Relaxed crystal structures

Pr2Br3Cl3 (P-6), relaxed in r2SCAN+rVV10:
{"group": "P-6", "cell": {"a": 7.665, "c": 4.36}, "sites": [["Pr", "1a", 0, 0, 0], ["Pr", "1d", "1/3", "2/3", 0.5], ["Br", "3j", 0.0291, 0.418, 0], ["Cl", "3k", 0.2602, 0.2475, 0.5]]}

CsSnBrCl2 (P4/mmm), relaxed in r2SCAN+rVV10:
{"group": "P4/mmm", "cell": {"a": 5.522, "c": 5.798}, "sites": [["Cs", "1d", 0.5, 0.5, 0.5], ["Sn", "1a", 0, 0, 0], ["Br", "1b", 0, 0, 0.5], ["Cl", "2f", 0, 0.5, 0]]}

Hf2Br3Cl3 (P-62m), relaxed in r2SCAN+rVV10:
{"group": "P-62m", "cell": {"a": 6.599, "c": 5.998}, "sites": [["Hf", "2e", 0, 0, 0.2481], ["Cl", "3f", 0.3086, 0, 0], ["Br", "3g", 0.6681, 0, 0.5]]}

Zr2IBr2Cl3 (Amm2), relaxed in r2SCAN+rVV10:
{"group": "Amm2", "cell": {"a": 6.191, "b": 11.536, "c": 6.988}, "sites": [["Zr", "4c", 0.2577, 0, 0], ["Cl", "2a", 0, 0, 0.2905], ["Cl", "4d", 0, 0.1542, 0.8644], ["I", "2b", 0.5, 0, 0.6505], ["Br", "4e", 0.5, 0.1647, 0.1633]]}

La2BrCl2 (C2/m), relaxed in r2SCAN:
{"group": "C2/m", "cell": {"a": 15.948, "b": 4.232, "c": 10.653, "beta": 115.97}, "sites": [["La", "4i", 0.0937, 0, 0.9458], ["La", "4i", 0.6404, 0, 0.2999], ["Cl", "4i", 0.7266, 0, 0.1135], ["Br", "4i", 0.4469, 0, 0.2808], ["Cl", "4i", 0.1608, 0, 0.5089]]}

Sc2BrCl2 (C2/m), relaxed in r2SCAN:
{"group": "C2/m", "cell": {"a": 16.143, "b": 3.58, "c": 9.887, "beta": 121.27}, "sites": [["Sc", "4i", 0.0744, 0, 0.9563], ["Sc", "4i", 0.6324, 0, 0.2893], ["Cl", "4i", 0.7068, 0, 0.1162], ["Br", "4i", 0.4584, 0, 0.2739], ["Cl", "4i", 0.1679, 0, 0.5058]]}

LaYBrCl2 (C2/m), relaxed in r2SCAN:
{"group": "C2/m", "cell": {"a": 15.816, "b": 4.056, "c": 10.356, "beta": 117.06}, "sites": [["La", "4i", 0.0917, 0, 0.9462], ["Y", "4i", 0.6406, 0, 0.3002], ["Cl", "4i", 0.7301, 0, 0.1257], ["Br", "4i", 0.459, 0, 0.2961], ["Cl", "4i", 0.1663, 0, 0.5071]]}

La2BrCl2 (C2/m), relaxed in r2SCAN:
{"group": "C2/m", "cell": {"a": 16.524, "b": 4.215, "c": 11.234, "beta": 119.55}, "sites": [["La", "4i", 0.0894, 0, 0.9498], ["La", "4i", 0.643, 0, 0.2975], ["Br", "4i", 0.7393, 0, 0.1296], ["Cl", "4i", 0.4576, 0, 0.2525], ["Cl", "4i", 0.159, 0, 0.4959]]}

La2BrCl2 (C2/m), relaxed in r2SCAN+rVV10:
{"group": "C2/m", "cell": {"a": 15.759, "b": 4.19, "c": 10.514, "beta": 115.55}, "sites": [["La", "4i", 0.094, 0, 0.9442], ["La", "4i", 0.6401, 0, 0.3019], ["Cl", "4i", 0.7277, 0, 0.1143], ["Br", "4i", 0.4454, 0, 0.2856], ["Cl", "4i", 0.1594, 0, 0.5132]]}

Zr2IBr2Cl3 (Amm2), relaxed in r2SCAN:
{"group": "Amm2", "cell": {"a": 6.23, "b": 12.031, "c": 7.281}, "sites": [["Zr", "4c", 0.2588, 0, 0], ["Cl", "2a", 0, 0, 0.2774], ["Cl", "4d", 0, 0.1469, 0.87], ["I", "2b", 0.5, 0, 0.6631], ["Br", "4e", 0.5, 0.1582, 0.1571]]}
